Relaxed structures from a DFT study of these cases:
- a Ga dangling bond (backed by three As) with added H near the interface of HfO2 on GaAs(110)
- a Ga dangling bond (backed by three As) near the interface of HfO2 on GaAs(110)

They can include metastable forms and reference structures, such as a clean host or a free molecule. Learned potentials proposed many of the starting structures, and made any amorphous part.

A periodic cell (As48Ga48H5Hf39O78, charge -1), relaxed in r2SCAN:
218
Lattice="11.3358 0 0 0 12.0234 0 -0.0142 0.5917 27.5038" pbc="T T T"
Ga 8.22 2.277 0.117
As 1.249 0.111 0.298
As 6.897 4.378 0.276
Ga 2.837 2.054 0.427
As 1.32 4.048 0.424
Ga 8.686 10.383 0.481
Ga 8.496 6.173 0.627
As 7.332 8.328 0.645
Ga 2.667 10.162 0.578
As 1.295 8.088 0.71
Ga 2.628 6.034 0.8
Ga 5.853 0.199 2.197
As 9.813 2.187 2.199
Ga 0.004 0.227 2.395
As 4.296 2.126 2.405
Ga 5.664 4.182 2.411
As 4.324 10.251 2.365
Ga 11.305 4.101 2.461
As 4.323 6.216 2.499
Ga 5.709 8.247 2.516
As 9.948 10.253 2.549
As 9.945 6.151 2.553
Ga 11.252 8.208 2.694
Ga 8.511 2.164 4.32
As 1.416 0.197 4.405
As 7.077 0.175 4.354
Ga 2.889 2.145 4.425
As 1.468 4.162 4.399
As 7.091 4.171 4.406
Ga 2.876 10.24 4.397
Ga 2.852 6.203 4.484
Ga 8.505 6.17 4.531
As 1.469 8.221 4.542
As 7.107 8.2 4.51
Ga 8.498 10.225 4.517
As 9.96 2.195 6.329
Ga 0.022 0.183 6.448
Ga 5.682 0.186 6.387
As 4.229 2.153 6.44
Ga 0.031 4.216 6.39
Ga 5.616 4.173 6.371
As 4.251 10.216 6.428
As 4.275 6.216 6.479
As 9.924 6.189 6.51
Ga 0.012 8.176 6.523
Ga 5.689 8.228 6.514
As 9.949 10.192 6.494
Ga 8.574 2.102 8.355
As 1.456 4.194 8.39
Ga 2.83 10.213 8.449
As 7.124 12.137 8.368
As 1.405 0.183 8.491
Ga 2.844 2.171 8.474
H 5.841 2.399 8.46
As 6.782 3.749 8.463
Ga 8.342 5.923 8.46
Ga 2.867 6.193 8.504
As 7.124 8.144 8.484
As 1.443 8.185 8.513
Ga 8.519 10.14 8.502
As 10.006 2.219 10.347
Ga 5.671 12.203 10.33
Ga 0.062 4.245 10.385
As 9.915 6.192 10.41
Ga 5.662 8.257 10.436
As 4.199 2.141 10.523
Ga 5.557 4.191 10.537
As 4.247 6.246 10.55
Ga 0.051 8.129 10.543
As 4.197 10.226 10.475
As 9.999 10.153 10.507
Ga 0.019 12.204 10.55
Ga 8.494 2.283 12.241
As 7.277 12.19 12.206
Ga 8.419 6.228 12.341
As 1.52 4.179 12.354
As 7.045 4.213 12.462
As 7.025 8.229 12.457
Ga 8.567 10.123 12.488
Ga 2.748 10.214 12.504
Ga 2.88 2.12 12.604
As 1.456 8.129 12.592
Ga 2.959 6.161 12.675
As 1.351 12.22 12.663
Ga 5.677 12.116 13.933
As 10.004 2.336 14.216
Ga 11.311 4.503 14.16
As 9.664 6.253 14.424
Ga 11.176 8.205 14.425
As 4.166 10.239 14.423
Ga 5.697 4.167 14.53
Ga 5.662 8.255 14.515
As 4.338 2.07 14.582
Ga 11.11 12.22 14.628
As 9.772 10.191 14.696
As 4.305 6.191 14.777
H 8.939 2.384 15.292
O 1.147 5.041 15.451
O 6.503 11.704 15.597
H 6.605 8.485 15.739
O 7.027 4.136 15.969
O 0.41 8.025 16.33
O 0.082 0.726 16.522
Hf 4.375 11.952 16.612
Hf 8.333 5.623 16.735
Hf 1.567 6.265 16.825
O 8.664 7.915 17.222
O 9.078 3.834 17.311
Hf 10.245 9.084 17.325
O 6.536 6.317 17.435
Hf 7.237 11.623 17.384
O 3.088 1.205 17.48
O 5.863 1.209 17.477
O 2.738 10.769 17.48
Hf 10.398 2.341 17.634
Hf 6.931 2.88 17.624
O 3.239 7.509 17.635
O 8.538 1.325 17.701
O 2.893 4.934 17.718
O 5.383 10.527 17.775
O 8.984 10.674 17.826
O 5.099 3.797 17.857
Hf 4.64 5.963 18.002
O 0.248 5.552 18.064
Hf 1.302 12.205 18.061
O 1.086 2.485 18.204
Hf 3.217 3.039 18.384
Hf 3.712 9.316 18.473
O 8.722 5.967 18.747
O 0.078 10.439 18.675
Hf 7.428 7.588 18.927
O 10.817 0.956 19.138
O 10.633 7.958 19.058
O 5.284 7.779 19.233
O 7.252 11.813 19.496
Hf 10.551 5.953 19.647
Hf 9.327 11.72 19.603
O 7.163 3.241 19.662
O 10.425 3.484 19.682
O 2.159 9.085 19.862
O 7.697 9.293 19.89
O 1.934 0.686 19.991
O 4.351 2.154 20.045
O 4.92 5.246 19.982
O 2.262 3.76 20.057
O 4.207 10.386 20.217
Hf 0.723 2.427 20.435
Hf 0.168 9.175 20.37
Hf 6.282 10.496 20.648
O 7.256 6.836 20.828
Hf 8.785 3.411 20.932
O 8.931 1.27 20.978
Hf 5.535 3.469 20.969
O 0.675 6.401 21.047
O 10.134 10.621 21.087
Hf 3.495 0.602 21.243
O 9.413 5.302 21.236
Hf 5.265 6.812 21.259
O 3.292 7.079 21.45
Hf 2.27 5.178 21.56
O 5.426 12.115 21.622
O 10.048 8.053 21.685
Hf 3.128 9.177 21.74
O 5.294 8.841 21.878
O 0.165 1.293 22.086
O 0.891 3.712 22.113
O 7.223 4.349 22.122
O 4.111 4.291 22.247
O 1.143 8.933 22.234
O 7.539 10.868 22.343
O 2.894 1.88 22.584
Hf 8.181 6.275 22.583
O 3.056 11.07 22.57
O 5.934 2.325 22.709
Hf 9.2 9.587 22.742
Hf 9.669 0.903 22.866
O 9.33 3.003 22.857
Hf 0.206 7.26 23.066
O 5.874 6.515 23.18
O 7.745 8.279 23.342
O 1.785 5.901 23.382
Hf 6.262 12.282 23.412
O 9.996 6.066 23.621
Hf 0.941 2.432 23.746
O 10.034 11.152 23.801
Hf 5.802 8.657 23.916
O 3.536 8.825 23.938
O 7.916 1.148 24.05
Hf 4.226 3.051 23.964
Hf 7.605 3.193 24.012
O 10.26 8.612 24.183
O 5.54 10.61 24.305
O 4.59 0.965 24.492
O 7.815 5.338 24.485
O 10.712 1.458 24.616
Hf 3.41 11.395 24.56
O 1.721 12.459 24.664
O 2.424 3.228 24.831
O 4.011 5.049 24.793
O 0.183 4.232 24.89
O 5.925 3.538 25.016
Hf 5.823 5.69 25.205
O 0.887 7.287 25.166
Hf 2.036 5.263 25.293
O 0.967 9.89 25.322
Hf 9.819 5.1 25.383
Hf 11.308 11.682 25.404
O 5.684 7.629 25.565
Hf 2.555 8.548 25.67
O 8.82 3.382 25.781
Hf 10.735 8.587 26.091
O 3.425 10.323 26.309
O 3.117 6.779 26.42
O 9.741 6.8 26.563
O 10.013 10.441 26.598
H 3.869 2.621 26.766
H 6.402 8.896 26.966
As 7.037 0.718 27.489

A periodic cell (As48Ga48H5Hf39O78, charge +1), relaxed in r2SCAN:
218
Lattice="11.3358 0 0 0 12.0234 0 -0.0142 0.5917 27.5038" pbc="T T T"
Ga 8.2 2.271 0.09
As 1.252 0.11 0.301
As 6.894 4.372 0.279
Ga 2.832 2.048 0.429
As 1.329 4.039 0.433
Ga 8.694 10.375 0.473
Ga 8.498 6.162 0.618
As 7.34 8.32 0.641
Ga 2.656 10.153 0.566
As 1.292 8.082 0.717
Ga 2.624 6.032 0.793
Ga 5.845 0.189 2.181
As 9.817 2.176 2.186
Ga 0.019 0.231 2.393
As 4.304 2.12 2.41
Ga 11.308 4.089 2.444
Ga 5.657 4.179 2.395
As 4.313 10.243 2.362
As 4.328 6.215 2.489
Ga 5.706 8.245 2.487
As 9.963 10.253 2.549
As 9.951 6.139 2.55
Ga 11.25 8.198 2.684
As 7.091 0.171 4.336
Ga 8.5 2.175 4.272
As 1.438 0.214 4.419
Ga 2.924 2.164 4.43
As 1.488 4.166 4.381
As 7.084 4.164 4.402
Ga 2.857 10.229 4.375
Ga 2.874 6.199 4.469
Ga 8.485 6.165 4.492
As 1.464 8.203 4.54
As 7.111 8.2 4.485
Ga 8.504 10.219 4.494
Ga 5.622 0.161 6.282
As 9.991 2.198 6.273
Ga 0.082 4.215 6.372
Ga 5.692 4.173 6.41
As 4.23 10.181 6.411
Ga 0.054 0.176 6.457
As 4.274 2.179 6.471
As 4.286 6.182 6.479
As 9.948 6.19 6.456
Ga 0.034 8.197 6.523
Ga 5.682 8.198 6.458
As 9.956 10.205 6.479
Ga 8.833 2.607 8.337
As 1.475 4.196 8.384
As 7.07 4.241 8.447
Ga 2.837 10.2 8.448
As 6.898 11.876 8.371
H 7.7 1.161 8.521
Ga 2.855 2.171 8.474
Ga 2.886 6.196 8.497
Ga 8.537 6.222 8.462
As 1.451 8.178 8.513
As 7.085 8.191 8.474
Ga 8.61 10.101 8.512
As 1.431 12.205 8.49
As 10.038 2.232 10.388
Ga 0.118 4.245 10.395
Ga 5.589 12.139 10.435
As 4.238 2.154 10.489
Ga 5.636 4.171 10.478
As 4.266 6.198 10.529
As 9.942 6.186 10.461
Ga 0.074 8.146 10.545
Ga 5.653 8.22 10.477
As 4.155 10.168 10.501
As 10.013 10.165 10.53
Ga 0.058 12.198 10.541
As 7.283 12.191 12.204
Ga 8.485 2.294 12.262
As 1.545 4.182 12.361
Ga 8.395 6.225 12.371
As 7.035 4.208 12.454
As 7.032 8.236 12.466
Ga 8.573 10.127 12.515
Ga 2.714 10.198 12.536
Ga 2.913 2.133 12.601
As 1.451 8.105 12.592
Ga 2.988 6.153 12.676
As 1.363 12.237 12.654
Ga 5.681 12.118 13.945
As 10.01 2.342 14.201
Ga 11.321 4.502 14.162
As 9.667 6.241 14.419
Ga 11.168 8.193 14.433
As 4.17 10.24 14.415
Ga 5.691 4.171 14.546
Ga 5.657 8.257 14.525
As 4.346 2.074 14.573
Ga 11.11 12.234 14.646
As 9.788 10.195 14.684
As 4.31 6.197 14.764
H 8.953 2.417 15.282
O 1.167 5.068 15.426
O 6.498 11.693 15.593
H 6.618 8.489 15.73
O 7.023 4.134 15.956
O 0.398 8.027 16.319
O 0.076 0.733 16.515
Hf 4.367 11.939 16.632
Hf 8.325 5.631 16.747
Hf 1.557 6.262 16.839
O 8.66 7.9 17.216
O 9.061 3.833 17.311
Hf 10.239 9.073 17.344
O 6.523 6.312 17.432
Hf 7.237 11.627 17.386
O 3.076 1.203 17.469
O 5.85 1.207 17.468
O 2.732 10.763 17.482
Hf 6.922 2.878 17.624
O 3.229 7.5 17.633
O 8.526 1.326 17.686
Hf 10.386 2.349 17.661
O 2.882 4.929 17.715
O 5.088 3.795 17.849
O 5.374 10.523 17.776
O 8.981 10.67 17.814
O 0.215 5.536 18.042
Hf 4.633 5.953 18.019
Hf 1.291 12.201 18.064
O 1.078 2.476 18.207
Hf 3.206 3.032 18.388
Hf 3.702 9.305 18.482
O 0.068 10.43 18.679
O 8.708 5.964 18.753
Hf 7.415 7.587 18.936
O 10.806 0.944 19.138
O 10.631 7.948 19.057
O 5.274 7.775 19.235
O 7.248 11.807 19.491
Hf 10.542 5.941 19.648
Hf 9.322 11.703 19.611
O 7.154 3.232 19.659
O 10.415 3.471 19.678
O 2.152 9.076 19.865
O 7.699 9.293 19.886
O 1.929 0.681 19.988
O 4.341 2.149 20.04
O 4.914 5.24 19.982
O 2.25 3.756 20.056
O 4.2 10.38 20.221
Hf 0.718 2.417 20.445
Hf 0.164 9.163 20.379
Hf 6.276 10.491 20.649
O 7.246 6.834 20.831
Hf 8.774 3.401 20.935
O 8.928 1.26 20.979
Hf 5.526 3.459 20.969
O 0.669 6.395 21.041
O 10.132 10.611 21.093
Hf 3.49 0.593 21.243
O 9.407 5.291 21.233
Hf 5.255 6.803 21.269
O 3.284 7.073 21.452
Hf 2.263 5.171 21.56
O 5.424 12.114 21.617
O 10.043 8.043 21.685
Hf 3.123 9.17 21.744
O 5.291 8.834 21.88
O 0.16 1.285 22.093
O 0.886 3.703 22.119
O 7.214 4.344 22.119
O 4.105 4.287 22.244
O 1.138 8.926 22.239
O 7.532 10.859 22.343
O 2.89 1.873 22.586
Hf 8.178 6.268 22.582
O 3.055 11.065 22.576
O 5.93 2.321 22.712
Hf 9.193 9.58 22.742
Hf 9.662 0.899 22.871
O 9.319 2.997 22.86
Hf 0.199 7.252 23.065
O 5.868 6.508 23.187
O 7.741 8.27 23.343
O 1.775 5.895 23.383
Hf 6.257 12.275 23.411
O 9.992 6.056 23.62
Hf 0.939 2.423 23.752
O 10.029 11.145 23.805
Hf 5.803 8.656 23.917
O 3.534 8.815 23.937
Hf 4.219 3.047 23.962
Hf 7.588 3.187 24.006
O 7.907 1.142 24.056
O 10.251 8.602 24.186
O 5.534 10.607 24.309
O 4.588 0.964 24.496
O 7.809 5.328 24.484
O 10.707 1.453 24.622
Hf 3.41 11.395 24.562
O 1.715 12.45 24.674
O 2.422 3.217 24.844
O 4.001 5.049 24.784
O 0.179 4.225 24.899
O 5.915 3.537 25.021
Hf 5.812 5.69 25.194
O 0.881 7.279 25.172
Hf 2.029 5.256 25.287
O 0.96 9.877 25.332
Hf 9.811 5.09 25.377
Hf 11.299 11.674 25.397
O 5.682 7.628 25.569
Hf 2.555 8.54 25.659
O 8.811 3.373 25.788
Hf 10.733 8.577 26.085
O 3.417 10.315 26.313
O 3.112 6.773 26.425
O 9.739 6.784 26.57
O 10.01 10.434 26.607
H 3.887 2.621 26.794
H 6.417 8.88 26.955
As 7.033 0.702 27.49

A periodic cell (As48Ga48H5Hf39O78, charge +1), relaxed in r2SCAN:
218
Lattice="11.3358 0 0 0 12.0234 0 -0.0142 0.5917 27.5038" pbc="T T T"
Ga 8.213 2.272 0.09
As 1.261 0.112 0.296
As 6.905 4.373 0.281
Ga 2.839 2.054 0.426
As 1.335 4.044 0.428
Ga 8.7 10.378 0.469
Ga 8.508 6.165 0.621
As 7.348 8.322 0.641
Ga 2.661 10.153 0.567
As 1.3 8.081 0.715
Ga 2.635 6.032 0.792
Ga 5.848 0.19 2.139
As 9.83 2.184 2.175
Ga 0.029 0.236 2.388
As 4.31 2.124 2.404
Ga 11.319 4.095 2.444
Ga 5.669 4.179 2.399
As 4.321 10.246 2.358
As 4.337 6.215 2.488
Ga 5.711 8.246 2.485
As 9.975 10.256 2.541
As 9.96 6.145 2.554
Ga 11.263 8.204 2.685
As 7.106 0.175 4.271
Ga 8.53 2.175 4.27
As 1.448 0.218 4.413
Ga 2.929 2.169 4.427
As 1.489 4.17 4.387
As 7.09 4.156 4.408
Ga 2.879 10.244 4.384
Ga 2.88 6.199 4.465
Ga 8.486 6.161 4.493
As 1.482 8.213 4.54
As 7.115 8.2 4.483
Ga 8.51 10.218 4.478
Ga 5.673 0.185 6.23
As 9.977 2.211 6.288
Ga 0.039 0.198 6.431
Ga 0.066 4.205 6.371
Ga 5.697 4.182 6.425
As 4.267 10.213 6.42
As 4.287 2.179 6.466
As 4.291 6.192 6.475
As 9.947 6.189 6.458
Ga 0.038 8.192 6.512
Ga 5.687 8.209 6.457
As 9.966 10.203 6.464
As 7.339 0.176 8.063
Ga 8.608 2.282 8.308
Ga 2.84 2.16 8.45
As 1.473 4.197 8.376
As 7.092 4.192 8.442
Ga 2.828 10.229 8.422
As 1.404 0.187 8.485
Ga 2.884 6.199 8.486
Ga 8.526 6.194 8.459
As 1.457 8.189 8.505
As 7.092 8.202 8.47
Ga 8.611 10.116 8.504
H 6.263 0.362 9.152
As 9.991 2.216 10.328
Ga 0.08 4.212 10.365
As 4.177 2.215 10.513
Ga 5.654 4.192 10.454
As 4.261 6.206 10.521
As 9.941 6.18 10.452
Ga 0.07 8.144 10.533
Ga 5.668 8.216 10.47
As 4.129 10.145 10.497
As 10.013 10.166 10.525
Ga 0.033 12.219 10.549
Ga 5.394 12.174 10.759
Ga 8.505 2.316 12.238
As 7.308 12.193 12.221
As 1.507 4.196 12.347
As 7.029 4.208 12.45
Ga 8.398 6.218 12.362
As 7.025 8.225 12.469
Ga 8.578 10.097 12.51
Ga 2.864 2.161 12.645
As 1.438 8.102 12.59
Ga 2.687 10.198 12.557
Ga 2.98 6.15 12.664
As 1.345 12.242 12.661
Ga 5.688 12.124 13.967
As 9.999 2.346 14.201
Ga 11.306 4.51 14.166
As 9.653 6.247 14.421
Ga 11.16 8.194 14.436
As 4.171 10.244 14.414
Ga 5.691 4.177 14.545
Ga 5.647 8.25 14.526
As 4.346 2.078 14.582
As 9.775 10.195 14.686
Ga 11.095 12.236 14.652
As 4.296 6.194 14.758
H 8.928 2.426 15.267
O 1.161 5.066 15.425
O 6.502 11.69 15.601
H 6.609 8.483 15.73
O 7.019 4.136 15.957
O 0.394 8.027 16.319
O 0.071 0.732 16.517
Hf 4.365 11.936 16.643
Hf 8.321 5.633 16.75
Hf 1.555 6.26 16.838
O 8.656 7.902 17.22
O 9.057 3.833 17.312
Hf 10.237 9.072 17.349
O 6.52 6.312 17.433
Hf 7.239 11.627 17.397
O 3.073 1.202 17.471
O 5.849 1.206 17.473
O 2.733 10.761 17.486
Hf 6.921 2.879 17.626
O 3.228 7.498 17.633
O 8.524 1.327 17.689
Hf 10.384 2.351 17.666
O 2.881 4.928 17.714
O 5.375 10.521 17.781
O 8.984 10.672 17.819
O 5.087 3.795 17.85
O 0.213 5.536 18.042
Hf 4.631 5.952 18.024
Hf 1.289 12.2 18.067
O 1.076 2.475 18.208
Hf 3.205 3.031 18.389
Hf 3.702 9.301 18.487
O 0.071 10.428 18.681
O 8.707 5.965 18.755
Hf 7.412 7.586 18.94
O 10.806 0.943 19.14
O 10.63 7.947 19.058
O 5.272 7.774 19.237
O 7.248 11.807 19.496
Hf 10.542 5.941 19.649
Hf 9.322 11.703 19.619
O 7.155 3.232 19.66
O 10.415 3.47 19.678
O 2.154 9.074 19.867
O 7.699 9.293 19.885
O 1.929 0.681 19.989
O 4.342 2.148 20.04
O 4.916 5.239 19.983
O 2.251 3.756 20.056
O 4.201 10.378 20.225
Hf 0.719 2.417 20.448
Hf 0.166 9.161 20.382
Hf 6.276 10.488 20.656
O 7.246 6.834 20.834
Hf 8.774 3.402 20.937
O 8.929 1.26 20.982
Hf 5.527 3.457 20.971
O 0.671 6.396 21.04
O 10.136 10.61 21.096
Hf 3.491 0.593 21.246
O 9.408 5.292 21.234
Hf 5.256 6.798 21.276
O 3.286 7.073 21.452
Hf 2.264 5.172 21.56
O 5.425 12.114 21.62
O 10.045 8.044 21.687
Hf 3.126 9.17 21.748
O 5.294 8.831 21.881
O 0.162 1.286 22.094
O 0.886 3.705 22.118
O 7.216 4.345 22.12
O 4.109 4.29 22.244
O 1.141 8.926 22.241
O 7.534 10.858 22.346
O 2.892 1.876 22.585
Hf 8.18 6.269 22.585
O 3.056 11.065 22.578
O 5.931 2.322 22.712
Hf 9.196 9.58 22.746
Hf 9.665 0.9 22.874
O 9.322 2.998 22.86
Hf 0.202 7.253 23.067
O 5.871 6.509 23.191
O 7.745 8.27 23.345
O 1.778 5.895 23.382
Hf 6.259 12.277 23.413
O 9.995 6.056 23.62
Hf 0.941 2.426 23.754
O 10.031 11.146 23.807
Hf 5.806 8.656 23.92
O 3.538 8.812 23.937
Hf 4.223 3.049 23.964
Hf 7.594 3.19 24.009
O 7.91 1.144 24.055
O 10.257 8.603 24.187
O 5.535 10.608 24.309
O 4.59 0.966 24.497
O 7.812 5.33 24.486
O 10.71 1.454 24.623
Hf 3.412 11.397 24.564
O 1.719 12.455 24.672
O 2.425 3.22 24.843
O 4.006 5.049 24.785
O 0.183 4.226 24.898
O 5.919 3.537 25.022
Hf 5.817 5.69 25.201
O 0.888 7.28 25.171
Hf 2.034 5.258 25.288
O 0.967 9.88 25.329
Hf 9.817 5.093 25.379
Hf 11.305 11.675 25.398
O 5.687 7.629 25.572
Hf 2.561 8.541 25.66
O 8.818 3.374 25.784
Hf 10.74 8.578 26.088
O 3.425 10.316 26.313
O 3.121 6.774 26.422
O 9.746 6.787 26.571
O 10.018 10.435 26.605
H 3.893 2.626 26.789
H 6.425 8.882 26.955
As 7.046 0.704 27.459

A periodic cell (As48Ga48H5Hf39O78, charge +1), relaxed in r2SCAN:
218
Lattice="11.3358 0 0 0 12.0234 0 -0.0142 0.5917 27.5038" pbc="T T T"
Ga 8.204 2.269 0.084
As 1.261 0.103 0.307
As 6.9 4.371 0.279
Ga 2.822 2.046 0.429
As 1.342 4.039 0.445
Ga 8.699 10.365 0.467
Ga 8.514 6.153 0.621
As 7.348 8.308 0.643
Ga 2.663 10.143 0.564
As 1.296 8.077 0.716
Ga 2.635 6.035 0.792
Ga 5.874 0.146 2.184
As 9.818 2.174 2.192
Ga 0.004 0.219 2.383
As 4.362 2.122 2.405
Ga 11.305 4.085 2.443
Ga 5.69 4.211 2.41
As 4.319 10.231 2.359
As 4.33 6.219 2.494
Ga 5.722 8.24 2.497
As 9.962 10.239 2.548
As 9.962 6.142 2.56
Ga 11.269 8.197 2.689
Ga 2.73 2.147 4.162
As 7.111 0.161 4.324
Ga 8.531 2.16 4.302
As 1.413 0.158 4.444
As 1.459 4.19 4.433
As 7.107 4.159 4.408
Ga 2.898 10.21 4.392
Ga 2.889 6.212 4.482
Ga 8.494 6.168 4.505
As 7.113 8.197 4.498
Ga 8.519 10.207 4.507
As 1.468 8.205 4.555
As 9.921 2.183 6.345
Ga 5.743 12.109 6.334
Ga 0.008 4.175 6.425
Ga 5.733 4.258 6.427
As 4.247 10.191 6.434
Ga -0.001 0.193 6.484
As 4.276 6.21 6.495
As 9.942 6.191 6.472
Ga 0.031 8.195 6.541
Ga 5.696 8.209 6.488
As 9.95 10.193 6.497
As 4.371 2.175 6.617
H 5.184 2.08 7.9
Ga 8.504 2.186 8.362
As 1.432 4.224 8.403
As 7.127 12.163 8.364
As 7.103 4.205 8.455
Ga 2.875 6.206 8.521
Ga 8.528 6.201 8.483
As 1.448 8.189 8.525
As 7.104 8.207 8.487
Ga 2.841 10.211 8.468
Ga 8.562 10.181 8.526
As 1.385 12.183 8.509
Ga 2.734 2.179 8.567
As 9.963 2.209 10.339
Ga 5.663 12.194 10.344
Ga 0.043 4.209 10.4
Ga 5.62 4.185 10.447
As 4.215 2.161 10.517
As 4.261 6.216 10.539
As 9.931 6.189 10.476
Ga 5.649 8.241 10.47
As 4.199 10.221 10.483
As 9.998 10.158 10.533
Ga 0.062 8.15 10.556
Ga 0.003 12.213 10.575
As 7.266 12.195 12.207
Ga 8.486 2.285 12.262
As 1.516 4.176 12.348
As 7.021 4.199 12.439
Ga 8.373 6.223 12.374
As 7.017 8.239 12.47
Ga 8.557 10.131 12.513
Ga 2.731 10.219 12.514
Ga 2.899 2.139 12.625
As 1.458 8.122 12.587
Ga 2.965 6.148 12.672
As 1.357 12.239 12.658
Ga 5.665 12.115 13.941
As 10.004 2.342 14.208
Ga 11.311 4.502 14.161
As 9.663 6.247 14.415
Ga 11.168 8.203 14.425
As 4.154 10.24 14.42
Ga 5.689 4.172 14.534
Ga 5.641 8.256 14.524
As 4.341 2.076 14.589
Ga 11.108 12.232 14.642
As 9.779 10.198 14.686
As 4.296 6.192 14.762
H 8.947 2.405 15.289
O 1.158 5.064 15.426
O 6.491 11.695 15.593
H 6.595 8.486 15.737
O 7.021 4.138 15.953
O 0.399 8.028 16.315
O 0.076 0.732 16.516
Hf 4.368 11.943 16.628
Hf 8.325 5.63 16.739
Hf 1.559 6.264 16.828
O 8.659 7.905 17.214
O 9.061 3.835 17.31
Hf 10.239 9.076 17.335
O 6.525 6.314 17.432
Hf 7.237 11.629 17.381
O 3.079 1.203 17.477
O 5.853 1.209 17.471
O 2.731 10.765 17.482
Hf 10.387 2.348 17.649
Hf 6.923 2.881 17.618
O 3.232 7.503 17.63
O 8.529 1.326 17.685
O 2.884 4.931 17.711
O 5.376 10.525 17.779
O 8.98 10.671 17.815
O 5.091 3.797 17.853
O 0.224 5.541 18.043
Hf 4.633 5.956 18.012
Hf 1.293 12.204 18.063
O 1.079 2.478 18.205
Hf 3.206 3.035 18.383
Hf 3.702 9.309 18.477
O 8.712 5.967 18.748
O 0.067 10.434 18.679
Hf 7.419 7.589 18.93
O 10.807 0.95 19.137
O 10.632 7.951 19.054
O 5.276 7.777 19.235
O 7.251 11.81 19.49
Hf 10.544 5.943 19.642
Hf 9.325 11.706 19.604
O 7.157 3.235 19.656
O 10.418 3.476 19.677
O 2.153 9.078 19.863
O 7.698 9.293 19.887
O 1.926 0.683 19.991
O 4.34 2.15 20.043
O 4.909 5.242 19.982
O 2.251 3.758 20.054
O 4.197 10.386 20.219
Hf 0.718 2.42 20.44
Hf 0.164 9.167 20.372
Hf 6.276 10.495 20.641
O 7.249 6.834 20.827
Hf 8.777 3.403 20.93
O 8.93 1.263 20.979
Hf 5.528 3.463 20.961
O 0.669 6.393 21.043
O 10.132 10.613 21.09
Hf 3.491 0.593 21.24
O 9.408 5.293 21.231
Hf 5.257 6.81 21.259
O 3.286 7.075 21.453
Hf 2.267 5.171 21.555
O 5.425 12.116 21.616
O 10.043 8.044 21.683
Hf 3.123 9.172 21.739
O 5.29 8.839 21.877
O 0.164 1.287 22.093
O 0.895 3.702 22.122
O 7.215 4.345 22.116
O 4.105 4.281 22.243
O 1.138 8.929 22.237
O 7.533 10.86 22.342
O 2.893 1.868 22.592
Hf 8.18 6.269 22.575
O 3.057 11.065 22.576
O 5.934 2.323 22.711
Hf 9.194 9.582 22.737
Hf 9.665 0.904 22.867
O 9.321 3 22.86
Hf 0.202 7.252 23.057
O 5.868 6.511 23.182
O 7.744 8.271 23.34
O 1.779 5.895 23.381
Hf 6.262 12.275 23.406
O 9.995 6.056 23.616
Hf 0.95 2.419 23.751
O 10.034 11.146 23.802
Hf 5.807 8.658 23.911
O 3.536 8.818 23.937
Hf 4.223 3.046 23.956
Hf 7.586 3.188 23.997
O 7.911 1.143 24.055
O 10.251 8.603 24.184
O 5.538 10.608 24.31
O 4.594 0.964 24.498
O 7.81 5.327 24.479
O 10.714 1.454 24.621
Hf 3.418 11.394 24.559
O 1.719 12.446 24.677
O 4.003 5.05 24.777
O 2.43 3.212 24.856
O 0.186 4.226 24.905
O 5.915 3.539 25.021
Hf 5.814 5.693 25.182
O 0.885 7.278 25.171
Hf 2.033 5.255 25.281
O 0.963 9.873 25.333
Hf 9.813 5.088 25.369
Hf 11.3 11.672 25.389
O 5.684 7.63 25.565
Hf 2.559 8.539 25.654
O 8.811 3.373 25.788
Hf 10.737 8.573 26.079
O 3.421 10.312 26.313
O 3.115 6.77 26.425
O 9.746 6.775 26.57
O 10.014 10.432 26.604
H 3.915 2.617 26.832
H 6.423 8.854 26.958
As 7.041 0.697 27.485
